Relaxed point defects in WMo3 (Fm-3m)

Each is one defect in a periodic cell, named by the atoms that it adds and removes. Nearby atoms may have rearranged, and its site needn't be the most stable one. Unless it was free, the lattice is the bulk crystal's, which may come from another functional.

One interstitial Cr atom (CrMo48W16), relaxed in r2SCAN with the lattice free:
65
Lattice="-6.3088 6.369 6.369 -6.3486 -6.3198 6.2801 6.3486 -6.2801 6.3198" pbc="T T T"
Mo 0.012 -0.007 3.164
Mo -1.568 -1.572 4.718
Mo 1.6 -1.566 4.725
Mo -1.558 1.581 4.744
W -3.157 -3.068 6.296
Mo 0.037 -3.121 6.284
W 3.196 -3.133 6.313
Mo -3.151 0.024 6.315
W 0.025 0.033 6.319
W -3.141 3.108 6.342
Mo -3 -5.796 6.802
Mo 1.635 -4.718 7.88
Mo 4.775 -4.701 7.897
Mo -4.738 -1.536 7.887
Mo -1.573 -1.515 7.889
Mo 1.606 -1.541 7.87
Mo -4.734 1.606 7.917
Mo -1.553 1.632 7.923
Mo -4.712 4.781 7.912
Mo -4.846 -4.63 7.968
Mo -1.406 -4.589 8.009
W -0.008 -3.155 9.443
W -6.32 -3.148 9.45
W -3.157 -6.302 9.53
Mo 0.037 -6.314 9.477
W 3.196 -6.285 9.465
Mo -3.158 -3.095 9.503
Mo 3.196 -3.115 9.483
Mo -6.288 0.05 9.464
W -3.145 0.064 9.49
Mo -0.009 0.083 9.462
W -6.307 3.202 9.503
Mo -3.133 3.222 9.509
Mo 1.301 -1.697 10.901
Mo -1.568 -7.88 11.026
Mo 1.6 -7.872 11.032
Mo -7.712 -1.625 10.973
Mo -4.738 -4.711 11.062
Mo -1.573 -4.709 11.083
Mo 1.606 -4.728 11.057
Mo -4.7 -1.529 11.069
Mo -1.604 -1.516 11.082
Mo -7.888 1.619 11.072
Mo -4.71 1.64 11.082
Mo -1.543 1.647 11.097
Cr -9.73 -0.814 11.784
Mo 0.012 -9.434 12.59
Mo -3.151 -6.283 12.622
W 0.025 -6.279 12.63
Mo -6.288 -3.134 12.648
W -12.635 0.039 12.637
W -3.145 -3.107 12.662
Mo -0.009 -3.136 12.681
W -6.286 0.063 12.661
Mo -3.123 0.069 12.666
Mo -1.558 -7.854 14.179
Mo -4.734 -4.681 14.204
Mo -1.553 -4.675 14.229
Mo -7.888 -1.526 14.217
Mo -4.71 -1.516 14.237
Mo -1.543 -1.501 14.245
W -3.141 -6.256 15.706
W -6.307 -3.095 15.8
Mo -3.133 -3.089 15.82
Mo -4.712 -4.686 17.379
